Relaxed structures from a DFT study of these cases:
- a 2-atom Au cluster on θ-TaN(0001), with a full layer of NH in the places of the next N
- a single Au adatom on θ-TaN(0001), with a full layer of NH in the places of the next N
- a 3-atom Au cluster on θ-TaN(0001), with a full layer of NH in the places of the next N
- a 4-atom Au cluster on θ-TaN(0001), with a full layer of NH in the places of the next N
- a 5-atom Au cluster on θ-TaN(0001), with a full layer of NH in the places of the next N
- a 6-atom Au cluster on θ-TaN(0001), with a full layer of NH in the places of the next N

They can include metastable forms and reference structures, such as a clean host or a free molecule. Learned potentials proposed many of the starting structures, and made any amorphous part.

A slab (Au4H12N48Ta48, net moment 0.5 μB), relaxed in r2SCAN+rVV10 with the first 36 atoms held:
112
Lattice="10.1499 0 0 -5.0749 8.79 0 0 0 29.4" pbc="T T F"
Ta 0 0 2
Ta 5.075 0 2
Ta 2.537 1.465 2
Ta 7.612 1.465 2
Ta 0 2.93 2
Ta 5.075 2.93 2
Ta -2.538 4.395 2
Ta 2.537 4.395 2
Ta 0 5.86 2
Ta 5.075 5.86 2
Ta -2.538 7.325 2
Ta 2.537 7.325 2
N 3.383 0 3.44
N 8.458 0 3.44
N 0.846 1.465 3.44
N 5.921 1.465 3.44
N -1.692 2.93 3.44
N 3.383 2.93 3.44
N 0.846 4.395 3.44
N 5.921 4.395 3.44
N -1.692 5.86 3.44
N 3.383 5.86 3.44
N -4.229 7.325 3.44
N 0.846 7.325 3.44
Ta 0 0 4.88
Ta 5.075 0 4.88
Ta 2.537 1.465 4.88
Ta 7.612 1.465 4.88
Ta 0 2.93 4.88
Ta 5.075 2.93 4.88
Ta -2.538 4.395 4.88
Ta 2.537 4.395 4.88
Ta 0 5.86 4.88
Ta 5.075 5.86 4.88
Ta -2.538 7.325 4.88
Ta 2.537 7.325 4.88
N 3.383 0 6.316
N 8.458 0 6.317
N 0.846 1.464 6.316
N 5.921 1.464 6.315
N -1.692 2.929 6.315
N 3.382 2.929 6.315
N 0.845 4.395 6.315
N 5.92 4.395 6.313
N -1.692 5.861 6.315
N 3.382 5.86 6.315
N -4.229 7.326 6.315
N 0.846 7.325 6.315
Ta 0 0 7.772
Ta 5.075 0 7.77
Ta 2.537 1.464 7.772
Ta 7.613 1.464 7.77
Ta 0.001 2.929 7.77
Ta 5.074 2.929 7.765
Ta -2.538 4.395 7.764
Ta 2.536 4.395 7.769
Ta 0.001 5.861 7.768
Ta 5.074 5.861 7.767
Ta -2.538 7.327 7.77
Ta 2.537 7.326 7.771
N 3.389 0.001 9.176
N 8.457 -0.001 9.176
N 0.845 1.47 9.178
N 5.918 1.461 9.167
N -1.685 2.932 9.17
N 3.383 2.929 9.169
N 0.841 4.389 9.171
N 5.917 4.402 9.163
N -1.692 5.86 9.165
N 3.388 5.86 9.171
N 0.843 7.331 9.174
N 5.918 7.319 9.174
Ta 5.077 0.007 10.648
Ta 2.549 1.478 10.645
Ta 7.62 1.455 10.646
Ta 0.007 2.929 10.643
Ta 5.06 2.926 10.624
Ta -2.531 4.406 10.625
Ta 2.54 4.38 10.641
Ta -0.014 5.863 10.632
Ta 5.068 5.862 10.634
Ta -2.531 7.314 10.642
Ta 2.543 7.34 10.648
Ta 5.063 8.785 10.645
N 5.929 4.386 11.825
N -1.692 5.857 11.845
N 8.464 0.001 11.87
N 0.851 1.452 11.868
N 5.935 1.478 11.85
N 3.387 2.937 11.859
N 8.451 2.935 11.856
N 0.845 4.409 11.856
N 3.369 5.857 11.86
N -4.22 7.328 11.863
N 0.848 7.31 11.867
N -1.699 8.784 11.868
H 5.957 4.385 12.847
H 8.447 0.019 12.883
H 0.849 1.464 12.881
H 5.918 1.556 12.886
H -1.719 2.998 12.873
H 3.458 2.97 12.874
H 0.78 4.431 12.875
H -1.653 5.783 12.867
H 3.404 5.816 12.883
H -4.205 7.292 12.877
H 0.825 7.268 12.881
H -1.702 8.761 12.883
Au 5.271 2.337 14.851
Au 4.462 4.84 14.949
Au 7.069 4.287 14.977
Au -0.649 4.968 14.955

A slab (Au4H12N48Ta48, net moment 0.2 μB), relaxed in RPBE with the first 36 atoms held:
112
Lattice="10.1499 0 0 -5.0749 8.79 0 0 0 29.4" pbc="T T F"
Ta 0 0 2
Ta 5.075 0 2
Ta 2.537 1.465 2
Ta 7.612 1.465 2
Ta 0 2.93 2
Ta 5.075 2.93 2
Ta -2.538 4.395 2
Ta 2.537 4.395 2
Ta 0 5.86 2
Ta 5.075 5.86 2
Ta -2.538 7.325 2
Ta 2.537 7.325 2
N 3.383 0 3.44
N 8.458 0 3.44
N 0.846 1.465 3.44
N 5.921 1.465 3.44
N -1.692 2.93 3.44
N 3.383 2.93 3.44
N 0.846 4.395 3.44
N 5.921 4.395 3.44
N -1.692 5.86 3.44
N 3.383 5.86 3.44
N -4.229 7.325 3.44
N 0.846 7.325 3.44
Ta 0 0 4.88
Ta 5.075 0 4.88
Ta 2.537 1.465 4.88
Ta 7.612 1.465 4.88
Ta 0 2.93 4.88
Ta 5.075 2.93 4.88
Ta -2.538 4.395 4.88
Ta 2.537 4.395 4.88
Ta 0 5.86 4.88
Ta 5.075 5.86 4.88
Ta -2.538 7.325 4.88
Ta 2.537 7.325 4.88
N 3.383 0 6.336
N 8.458 0 6.336
N 0.846 1.464 6.336
N 5.921 1.465 6.335
N -1.692 2.929 6.335
N 3.383 2.93 6.335
N 0.846 4.395 6.335
N 5.92 4.395 6.335
N -1.692 5.861 6.335
N 3.383 5.86 6.336
N -4.23 7.325 6.336
N 0.846 7.326 6.336
Ta -0.001 0 7.815
Ta 5.075 0 7.814
Ta 2.537 1.464 7.815
Ta 7.612 1.464 7.814
Ta 0 2.929 7.814
Ta 5.074 2.93 7.813
Ta -2.538 4.395 7.812
Ta 2.537 4.395 7.815
Ta 0 5.861 7.813
Ta 5.074 5.86 7.815
Ta -2.538 7.326 7.814
Ta 2.538 7.326 7.815
N 3.383 0 9.24
N 8.457 0 9.24
N 0.846 1.464 9.241
N 5.921 1.466 9.236
N -1.692 2.931 9.238
N 3.382 2.93 9.24
N 0.845 4.395 9.239
N 5.921 4.395 9.238
N -1.692 5.86 9.237
N 3.382 5.86 9.242
N -4.228 7.324 9.24
N 0.846 7.326 9.239
Ta 5.077 0.005 10.728
Ta 2.537 1.463 10.728
Ta 7.612 1.466 10.73
Ta 0 2.929 10.725
Ta 5.074 2.929 10.722
Ta -2.538 4.395 10.72
Ta 2.535 4.394 10.728
Ta 0.001 5.862 10.72
Ta 5.072 5.859 10.725
Ta -2.537 7.325 10.727
Ta 2.538 7.326 10.729
Ta 5.075 8.787 10.729
N 8.46 0.002 11.982
N 0.845 1.464 11.98
N 5.923 1.466 11.977
N -1.689 2.932 11.974
N 3.383 2.93 11.977
N 0.841 4.395 11.975
N 5.92 4.395 11.97
N -1.69 5.858 11.969
N 3.382 5.859 11.98
N 0.843 7.324 11.977
N 5.921 7.322 11.979
N -1.689 8.788 11.98
H 8.449 0.017 13
H 0.84 1.479 12.998
H 5.917 1.5 13.009
H 3.412 2.933 12.995
H -1.703 2.964 12.994
H 0.796 4.408 12.994
H 5.944 4.378 12.99
H -1.668 5.826 12.992
H 3.39 5.848 12.998
H -4.213 7.304 12.997
H 0.819 7.312 12.996
H -1.679 8.773 12.998
Au 5.616 2.005 15.486
Au -0.764 5.429 15.699
Au 7.103 4.264 15.809
Au 4.466 4.235 16.393

A slab (Au4H12N48Ta48, net moment 0.6 μB), relaxed in r2SCAN+rVV10 with the first 36 atoms held:
112
Lattice="10.1499 0 0 -5.0749 8.79 0 0 0 29.4" pbc="T T F"
Ta 0 0 2
Ta 5.075 0 2
Ta 2.537 1.465 2
Ta 7.612 1.465 2
Ta 0 2.93 2
Ta 5.075 2.93 2
Ta -2.538 4.395 2
Ta 2.537 4.395 2
Ta 0 5.86 2
Ta 5.075 5.86 2
Ta -2.538 7.325 2
Ta 2.537 7.325 2
N 3.383 0 3.44
N 8.458 0 3.44
N 0.846 1.465 3.44
N 5.921 1.465 3.44
N -1.692 2.93 3.44
N 3.383 2.93 3.44
N 0.846 4.395 3.44
N 5.921 4.395 3.44
N -1.692 5.86 3.44
N 3.383 5.86 3.44
N -4.229 7.325 3.44
N 0.846 7.325 3.44
Ta 0 0 4.88
Ta 5.075 0 4.88
Ta 2.537 1.465 4.88
Ta 7.612 1.465 4.88
Ta 0 2.93 4.88
Ta 5.075 2.93 4.88
Ta -2.538 4.395 4.88
Ta 2.537 4.395 4.88
Ta 0 5.86 4.88
Ta 5.075 5.86 4.88
Ta -2.538 7.325 4.88
Ta 2.537 7.325 4.88
N 3.382 0 6.316
N 8.458 0.001 6.316
N 0.846 1.465 6.315
N 5.92 1.464 6.316
N -1.691 2.93 6.314
N 3.384 2.93 6.316
N 0.846 4.396 6.315
N 5.92 4.395 6.314
N -1.692 5.861 6.315
N 3.384 5.859 6.315
N -4.229 7.325 6.316
N 0.845 7.326 6.315
Ta -0.002 0.001 7.77
Ta 5.071 0 7.77
Ta 2.538 1.466 7.77
Ta 7.611 1.469 7.767
Ta 0.002 2.932 7.769
Ta 5.077 2.93 7.773
Ta 2.54 4.394 7.769
Ta 7.61 4.395 7.765
Ta 0 5.859 7.768
Ta 5.077 5.858 7.773
Ta -2.54 7.322 7.77
Ta 2.539 7.325 7.764
N 8.463 0.005 9.164
N 0.84 1.469 9.175
N 5.915 1.469 9.18
N -1.69 2.934 9.172
N 3.388 2.929 9.175
N 0.85 4.394 9.173
N 5.919 4.395 9.177
N -1.691 5.859 9.173
N 3.394 5.862 9.171
N 0.838 7.326 9.169
N 5.91 7.317 9.183
N -1.688 8.783 9.173
Ta 10.124 0.011 10.644
Ta 2.544 1.473 10.635
Ta 7.618 1.498 10.639
Ta 0 2.94 10.64
Ta -2.526 4.397 10.625
Ta 2.564 4.38 10.638
Ta -0.018 5.856 10.64
Ta -2.542 7.297 10.644
Ta 2.549 7.33 10.62
Ta -0.03 8.784 10.646
Ta 5.088 2.924 10.655
Ta 5.088 5.853 10.655
N 3.338 5.88 11.84
N 0.862 7.327 11.849
N 3.354 8.789 11.844
N 5.929 1.43 11.872
N 0.852 1.458 11.864
N -1.684 2.934 11.876
N 3.364 2.91 11.86
N 0.866 4.411 11.864
N -1.69 5.86 11.874
N -4.237 7.352 11.872
N -1.719 8.786 11.866
N 5.863 4.385 12.012
H 6.77 4.336 12.532
H 3.366 0.003 12.878
H 0.862 1.424 12.877
H 5.961 1.391 12.887
H 3.324 2.916 12.874
H 8.49 2.859 12.887
H 0.908 4.45 12.877
H -1.637 5.909 12.884
H 3.24 5.973 12.855
H 0.969 7.365 12.867
H 5.889 7.358 12.886
H 3.274 8.713 12.865
Au 5.054 4.484 13.963
Au 2.052 8.321 14.87
Au 3.352 6.191 15.259
Au 4.331 4.057 16.378

A slab (Au4H12N48Ta48), relaxed in RPBE with the first 36 atoms held:
112
Lattice="10.1499 0 0 -5.0749 8.79 0 0 0 29.4" pbc="T T F"
Ta 0 0 2
Ta 5.075 0 2
Ta 2.537 1.465 2
Ta 7.612 1.465 2
Ta 0 2.93 2
Ta 5.075 2.93 2
Ta -2.538 4.395 2
Ta 2.537 4.395 2
Ta 0 5.86 2
Ta 5.075 5.86 2
Ta -2.538 7.325 2
Ta 2.537 7.325 2
N 3.383 0 3.44
N 8.458 0 3.44
N 0.846 1.465 3.44
N 5.921 1.465 3.44
N -1.692 2.93 3.44
N 3.383 2.93 3.44
N 0.846 4.395 3.44
N 5.921 4.395 3.44
N -1.692 5.86 3.44
N 3.383 5.86 3.44
N -4.229 7.325 3.44
N 0.846 7.325 3.44
Ta 0 0 4.88
Ta 5.075 0 4.88
Ta 2.537 1.465 4.88
Ta 7.612 1.465 4.88
Ta 0 2.93 4.88
Ta 5.075 2.93 4.88
Ta -2.538 4.395 4.88
Ta 2.537 4.395 4.88
Ta 0 5.86 4.88
Ta 5.075 5.86 4.88
Ta -2.538 7.325 4.88
Ta 2.537 7.325 4.88
N 3.382 0 6.336
N 8.458 0.001 6.335
N 0.846 1.465 6.335
N 5.92 1.465 6.336
N -1.692 2.93 6.335
N 3.384 2.929 6.336
N 0.846 4.395 6.335
N 5.92 4.395 6.336
N -1.692 5.861 6.335
N 3.384 5.859 6.335
N -4.23 7.325 6.337
N 0.845 7.325 6.334
Ta -0.001 0.001 7.815
Ta 5.073 -0.001 7.814
Ta 2.538 1.464 7.815
Ta 7.611 1.467 7.813
Ta 0.002 2.931 7.813
Ta 5.075 2.929 7.818
Ta 2.54 4.394 7.813
Ta 7.611 4.395 7.812
Ta 0.001 5.86 7.812
Ta 5.075 5.86 7.818
Ta -2.54 7.325 7.814
Ta 2.538 7.326 7.811
N 8.454 0.006 9.238
N 0.844 1.467 9.239
N 5.918 1.467 9.246
N -1.692 2.935 9.239
N 3.39 2.93 9.241
N 0.853 4.397 9.238
N 5.92 4.394 9.242
N -1.692 5.857 9.239
N 3.389 5.86 9.238
N 0.846 7.324 9.235
N 5.914 7.32 9.247
N -1.694 8.784 9.24
Ta 10.145 0.005 10.728
Ta 2.536 1.46 10.723
Ta 7.61 1.477 10.726
Ta 0.001 2.937 10.723
Ta 5.086 2.93 10.746
Ta -2.53 4.397 10.715
Ta 2.551 4.392 10.723
Ta -0.001 5.858 10.723
Ta 5.085 5.855 10.746
Ta -2.546 7.316 10.729
Ta 2.539 7.329 10.712
Ta -0.005 8.784 10.727
N 3.381 0 11.979
N 5.924 1.447 11.982
N 0.844 1.469 11.977
N -1.686 2.933 11.986
N 3.364 2.912 11.971
N 0.85 4.398 11.974
N -1.688 5.86 11.986
N 3.36 5.874 11.963
N -4.232 7.338 11.984
N 0.848 7.324 11.969
N 3.379 8.788 11.971
N 5.843 4.392 12.152
H 6.781 4.388 12.636
H 3.39 0.003 12.997
H 5.934 1.437 13
H 0.846 1.46 12.995
H -1.649 2.891 13.002
H 3.368 2.936 12.991
H 0.874 4.416 12.992
H -1.636 5.891 13.003
H 3.332 5.909 12.985
H 0.92 7.339 12.99
H 5.893 7.326 13.002
H 3.328 8.739 12.991
Au 5.22 4.403 14.252
Au 2.053 8.074 15.577
Au 3.553 6 15.831
Au 4.882 3.909 16.798

A slab (Au5H12N48Ta48), relaxed in PBEsol with the first 36 atoms held:
113
Lattice="10.1499 0 0 -5.0749 8.79 0 0 0 29.4" pbc="T T F"
Ta 0 0 2
Ta 5.075 0 2
Ta 2.537 1.465 2
Ta 7.612 1.465 2
Ta 0 2.93 2
Ta 5.075 2.93 2
Ta -2.538 4.395 2
Ta 2.537 4.395 2
Ta 0 5.86 2
Ta 5.075 5.86 2
Ta -2.538 7.325 2
Ta 2.537 7.325 2
N 3.383 0 3.44
N 8.458 0 3.44
N 0.846 1.465 3.44
N 5.921 1.465 3.44
N -1.692 2.93 3.44
N 3.383 2.93 3.44
N 0.846 4.395 3.44
N 5.921 4.395 3.44
N -1.692 5.86 3.44
N 3.383 5.86 3.44
N -4.229 7.325 3.44
N 0.846 7.325 3.44
Ta 0 0 4.88
Ta 5.075 0 4.88
Ta 2.537 1.465 4.88
Ta 7.612 1.465 4.88
Ta 0 2.93 4.88
Ta 5.075 2.93 4.88
Ta -2.538 4.395 4.88
Ta 2.537 4.395 4.88
Ta 0 5.86 4.88
Ta 5.075 5.86 4.88
Ta -2.538 7.325 4.88
Ta 2.537 7.325 4.88
N 3.382 0 6.309
N 8.458 0 6.306
N 0.847 1.466 6.308
N 5.919 1.465 6.308
N -1.692 2.931 6.308
N 3.383 2.93 6.31
N 0.846 4.396 6.309
N 5.921 4.394 6.309
N -1.692 5.86 6.309
N 3.383 5.859 6.308
N -4.228 7.324 6.308
N 0.844 7.325 6.308
Ta 0.001 0 7.754
Ta 5.074 0 7.758
Ta 2.538 1.465 7.76
Ta 7.612 1.466 7.754
Ta 0.001 2.931 7.757
Ta 5.074 2.93 7.76
Ta -2.538 4.395 7.759
Ta 2.537 4.394 7.76
Ta -0.001 5.86 7.76
Ta 5.076 5.859 7.756
Ta -2.537 7.325 7.76
Ta 2.536 7.324 7.754
N 8.458 0 9.145
N 3.382 0 9.159
N 0.845 1.465 9.152
N 5.92 1.465 9.152
N -1.69 2.93 9.15
N 3.384 2.931 9.161
N 0.846 4.397 9.156
N 5.921 4.393 9.156
N -1.691 5.859 9.16
N 3.384 5.86 9.15
N -4.23 7.325 9.151
N 0.845 7.326 9.152
Ta 0.001 0 10.605
Ta 5.075 0 10.621
Ta 2.534 1.465 10.621
Ta 7.611 1.467 10.602
Ta 0.002 2.932 10.609
Ta 5.076 2.928 10.624
Ta -2.536 4.393 10.619
Ta 2.538 4.397 10.62
Ta 0.001 5.862 10.624
Ta 5.076 5.858 10.608
Ta -2.541 7.325 10.62
Ta 2.536 7.323 10.601
N 3.38 0 11.842
N 8.458 0 11.809
N 0.839 1.463 11.831
N 5.923 1.46 11.833
N 3.382 2.93 11.845
N 8.459 2.924 11.824
N 0.845 4.392 11.841
N 5.92 4.398 11.84
N -1.693 5.859 11.844
N 3.384 5.867 11.825
N 0.848 7.33 11.832
N 5.914 7.326 11.83
H 3.348 8.788 12.845
H 3.395 0.001 12.864
H 6.025 1.414 12.87
H 0.754 1.45 12.86
H 8.499 2.847 12.859
H 3.381 2.931 12.866
H 0.822 4.357 12.866
H 5.904 4.434 12.864
H -1.694 5.858 12.866
H 3.423 5.95 12.858
H 5.83 7.333 12.86
H 0.95 7.375 12.869
Au 7.229 1.291 14.893
Au 2.21 7.487 14.883
Au 9.702 0.049 14.974
Au -0.587 2.617 14.998
Au 4.602 6.267 14.979

A slab (Au5H12N48Ta48), relaxed in PBEsol with the first 36 atoms held:
113
Lattice="10.1499 0 0 -5.0749 8.79 0 0 0 29.4" pbc="T T F"
Ta 0 0 2
Ta 5.075 0 2
Ta 2.537 1.465 2
Ta 7.612 1.465 2
Ta 0 2.93 2
Ta 5.075 2.93 2
Ta -2.538 4.395 2
Ta 2.537 4.395 2
Ta 0 5.86 2
Ta 5.075 5.86 2
Ta -2.538 7.325 2
Ta 2.537 7.325 2
N 3.383 0 3.44
N 8.458 0 3.44
N 0.846 1.465 3.44
N 5.921 1.465 3.44
N -1.692 2.93 3.44
N 3.383 2.93 3.44
N 0.846 4.395 3.44
N 5.921 4.395 3.44
N -1.692 5.86 3.44
N 3.383 5.86 3.44
N -4.229 7.325 3.44
N 0.846 7.325 3.44
Ta 0 0 4.88
Ta 5.075 0 4.88
Ta 2.537 1.465 4.88
Ta 7.612 1.465 4.88
Ta 0 2.93 4.88
Ta 5.075 2.93 4.88
Ta -2.538 4.395 4.88
Ta 2.537 4.395 4.88
Ta 0 5.86 4.88
Ta 5.075 5.86 4.88
Ta -2.538 7.325 4.88
Ta 2.537 7.325 4.88
N 3.381 0 6.308
N 8.459 0.001 6.308
N 0.846 1.465 6.309
N 5.921 1.466 6.308
N -1.691 2.931 6.309
N 3.383 2.929 6.309
N 0.847 4.394 6.309
N 5.92 4.395 6.309
N -1.693 5.86 6.308
N 3.384 5.859 6.309
N 0.846 7.325 6.306
N 5.92 7.325 6.309
Ta 0 0.001 7.759
Ta 5.074 0.001 7.753
Ta 2.537 1.465 7.76
Ta 7.613 1.467 7.758
Ta 0.001 2.93 7.76
Ta 5.075 2.93 7.76
Ta -2.538 4.395 7.759
Ta 2.538 4.394 7.76
Ta -0.001 5.86 7.754
Ta 5.074 5.859 7.759
Ta -2.54 7.325 7.758
Ta 2.538 7.325 7.754
N 0.845 7.326 9.144
N 8.457 0.001 9.151
N 0.847 1.465 9.159
N 5.923 1.465 9.15
N -1.69 2.932 9.157
N 3.384 2.929 9.161
N 0.847 4.397 9.153
N 5.92 4.394 9.159
N -1.692 5.861 9.151
N 3.381 5.859 9.153
N 5.918 7.324 9.156
N -1.693 8.788 9.15
Ta 5.073 0.003 10.6
Ta 10.148 0.001 10.616
Ta 2.538 1.46 10.623
Ta 7.615 1.47 10.618
Ta 0.002 2.933 10.618
Ta 5.079 2.927 10.623
Ta -2.538 4.397 10.616
Ta 2.539 4.393 10.622
Ta 0 5.861 10.602
Ta 5.071 5.86 10.618
Ta -2.543 7.325 10.618
Ta 2.537 7.325 10.602
N 0.844 1.466 11.841
N 5.923 1.455 11.832
N -1.687 2.936 11.84
N 3.386 2.926 11.844
N 0.842 4.399 11.833
N 5.921 4.397 11.841
N -1.688 5.862 11.828
N 3.381 5.865 11.833
N 0.844 7.329 11.808
N 5.913 7.324 11.84
N -1.684 8.783 11.832
N 3.38 8.789 11.827
H 0.824 7.363 12.844
H 5.927 1.329 12.868
H 0.844 1.468 12.863
H 3.388 2.922 12.866
H -1.669 2.951 12.865
H 5.919 4.399 12.863
H 0.803 4.481 12.864
H -1.593 5.859 12.862
H 3.332 5.94 12.864
H 5.89 7.316 12.865
H -1.577 8.717 12.868
H 3.336 8.704 12.862
Au 6.446 0.227 14.888
Au -0.874 7.719 14.887
Au -0.794 5.037 14.993
Au 1.474 6.249 14.976
Au 3.656 7.61 14.988

A slab (Au5H12N48Ta48), relaxed in PBEsol with the first 36 atoms held:
113
Lattice="10.1499 0 0 -5.0749 8.79 0 0 0 29.4" pbc="T T F"
Ta 0 0 2
Ta 5.075 0 2
Ta 2.537 1.465 2
Ta 7.612 1.465 2
Ta 0 2.93 2
Ta 5.075 2.93 2
Ta -2.538 4.395 2
Ta 2.537 4.395 2
Ta 0 5.86 2
Ta 5.075 5.86 2
Ta -2.538 7.325 2
Ta 2.537 7.325 2
N 3.383 0 3.44
N 8.458 0 3.44
N 0.846 1.465 3.44
N 5.921 1.465 3.44
N -1.692 2.93 3.44
N 3.383 2.93 3.44
N 0.846 4.395 3.44
N 5.921 4.395 3.44
N -1.692 5.86 3.44
N 3.383 5.86 3.44
N -4.229 7.325 3.44
N 0.846 7.325 3.44
Ta 0 0 4.88
Ta 5.075 0 4.88
Ta 2.537 1.465 4.88
Ta 7.612 1.465 4.88
Ta 0 2.93 4.88
Ta 5.075 2.93 4.88
Ta -2.538 4.395 4.88
Ta 2.537 4.395 4.88
Ta 0 5.86 4.88
Ta 5.075 5.86 4.88
Ta -2.538 7.325 4.88
Ta 2.537 7.325 4.88
N 3.383 0 6.308
N 8.458 0.001 6.311
N 0.846 1.466 6.31
N 5.924 1.464 6.308
N 3.382 2.931 6.307
N 8.458 2.928 6.311
N 0.844 4.394 6.309
N 5.921 4.397 6.307
N -1.692 5.86 6.308
N 3.382 5.861 6.308
N -4.229 7.327 6.308
N 0.846 7.322 6.309
Ta -0.001 0.002 7.761
Ta 2.54 1.465 7.755
Ta 7.614 1.463 7.767
Ta -0.002 2.926 7.76
Ta 5.078 2.931 7.752
Ta 2.536 4.396 7.756
Ta 7.611 4.392 7.756
Ta -0.002 5.856 7.758
Ta 5.073 5.864 7.754
Ta -2.537 7.326 7.757
Ta 2.536 7.327 7.761
Ta 0.004 8.789 7.754
N 3.388 0 9.149
N 3.386 2.933 9.148
N 5.915 4.404 9.144
N 8.456 0.004 9.173
N 0.852 1.464 9.157
N 5.932 1.467 9.16
N 8.448 2.915 9.167
N 0.845 4.39 9.157
N -1.694 5.858 9.155
N 3.38 5.863 9.152
N -4.227 7.329 9.155
N 0.843 7.317 9.153
Ta 0.014 0.013 10.618
Ta 2.556 1.466 10.616
Ta 0.004 2.913 10.619
Ta 5.08 2.953 10.592
Ta 2.537 4.4 10.614
Ta 7.594 4.392 10.605
Ta -0.01 5.844 10.623
Ta 5.061 5.881 10.609
Ta -2.533 7.326 10.619
Ta 2.517 7.323 10.621
Ta 0.01 8.775 10.594
Ta 7.616 1.455 10.662
N 3.383 0.003 11.833
N 0.866 1.469 11.842
N 5.84 1.477 11.797
N 3.374 2.934 11.823
N -1.661 2.996 11.84
N 0.848 4.391 11.843
N 5.918 4.415 11.814
N -1.701 5.861 11.842
N 3.386 5.855 11.842
N -4.223 7.321 11.844
N 0.832 7.314 11.837
N 3.424 8.719 11.915
H 5.63 1.479 12.814
H 3.706 8.271 12.808
H 3.438 0.054 12.861
H 0.887 1.483 12.866
H 3.418 2.913 12.868
H -1.685 3.152 12.864
H 0.88 4.385 12.864
H 5.891 4.411 12.854
H -1.728 5.848 12.864
H 3.457 5.766 12.867
H 5.953 7.255 12.867
H 0.807 7.397 12.861
Au 7.76 1.128 13.826
Au 6.548 3.118 14.941
Au 5.381 0.6 14.967
Au 3.826 2.696 15.082
Au 4.877 5.122 15.11

A slab (Au5H12N48Ta48), relaxed in PBEsol with the first 36 atoms held:
113
Lattice="10.1499 0 0 -5.0749 8.79 0 0 0 29.4" pbc="T T F"
Ta 0 0 2
Ta 5.075 0 2
Ta 2.537 1.465 2
Ta 7.612 1.465 2
Ta 0 2.93 2
Ta 5.075 2.93 2
Ta -2.538 4.395 2
Ta 2.537 4.395 2
Ta 0 5.86 2
Ta 5.075 5.86 2
Ta -2.538 7.325 2
Ta 2.537 7.325 2
N 3.383 0 3.44
N 8.458 0 3.44
N 0.846 1.465 3.44
N 5.921 1.465 3.44
N -1.692 2.93 3.44
N 3.383 2.93 3.44
N 0.846 4.395 3.44
N 5.921 4.395 3.44
N -1.692 5.86 3.44
N 3.383 5.86 3.44
N -4.229 7.325 3.44
N 0.846 7.325 3.44
Ta 0 0 4.88
Ta 5.075 0 4.88
Ta 2.537 1.465 4.88
Ta 7.612 1.465 4.88
Ta 0 2.93 4.88
Ta 5.075 2.93 4.88
Ta -2.538 4.395 4.88
Ta 2.537 4.395 4.88
Ta 0 5.86 4.88
Ta 5.075 5.86 4.88
Ta -2.538 7.325 4.88
Ta 2.537 7.325 4.88
N 3.382 0 6.31
N 0.846 1.465 6.309
N 5.919 1.463 6.306
N -1.692 2.93 6.307
N 3.38 2.929 6.308
N 0.847 4.396 6.308
N 5.92 4.397 6.308
N -1.69 5.862 6.309
N 3.384 5.861 6.311
N -4.229 7.325 6.31
N 0.847 7.325 6.309
N 3.382 8.789 6.309
Ta 2.534 1.462 7.759
Ta 7.61 1.467 7.753
Ta -0.001 2.932 7.755
Ta 5.071 2.931 7.752
Ta -2.539 4.401 7.754
Ta 2.539 4.395 7.76
Ta 0.004 5.861 7.759
Ta 5.076 5.862 7.765
Ta -2.537 7.325 7.761
Ta 2.541 7.323 7.761
Ta 0 8.788 7.758
Ta 5.074 8.788 7.757
N 5.918 1.464 9.146
N 8.453 2.937 9.148
N 8.459 0.004 9.154
N 0.837 1.462 9.155
N 3.374 2.92 9.153
N 0.847 4.393 9.154
N 5.915 4.401 9.157
N -1.689 5.862 9.151
N 3.398 5.856 9.174
N -4.231 7.327 9.167
N 0.856 7.325 9.16
N -1.693 8.787 9.162
Ta 10.123 0.006 10.611
Ta 2.522 1.446 10.63
Ta 7.603 1.476 10.608
Ta -0.007 2.931 10.605
Ta 5.053 2.924 10.589
Ta -2.534 4.413 10.601
Ta 2.544 4.383 10.618
Ta 0.019 5.858 10.622
Ta 5.078 5.876 10.642
Ta -2.527 7.316 10.631
Ta 2.553 7.325 10.625
Ta 0.003 8.786 10.619
N 8.443 0.019 11.843
N 5.917 1.463 11.825
N 3.379 2.92 11.836
N 8.456 2.928 11.818
N 5.938 4.329 11.797
N 0.844 4.386 11.841
N -1.656 5.854 11.834
N 0.847 7.33 11.847
N 3.397 0.013 11.853
N 0.835 1.474 11.856
N 3.359 5.851 11.853
N -4.157 7.359 11.954
H -4.185 8.204 12.574
H 5.974 4.142 12.813
H 3.432 0.015 12.875
H 8.413 0.095 12.864
H 5.923 1.528 12.867
H 0.777 1.595 12.873
H 3.474 2.938 12.862
H 8.445 2.922 12.857
H 0.809 4.375 12.862
H -1.732 5.788 12.865
H 3.341 5.789 12.878
H 0.836 7.343 12.868
Au 5.761 6.284 13.818
Au 7.351 4.562 14.955
Au 6.106 2.122 15.105
Au 4.606 4.28 15.092
Au 8.75 2.376 15.158
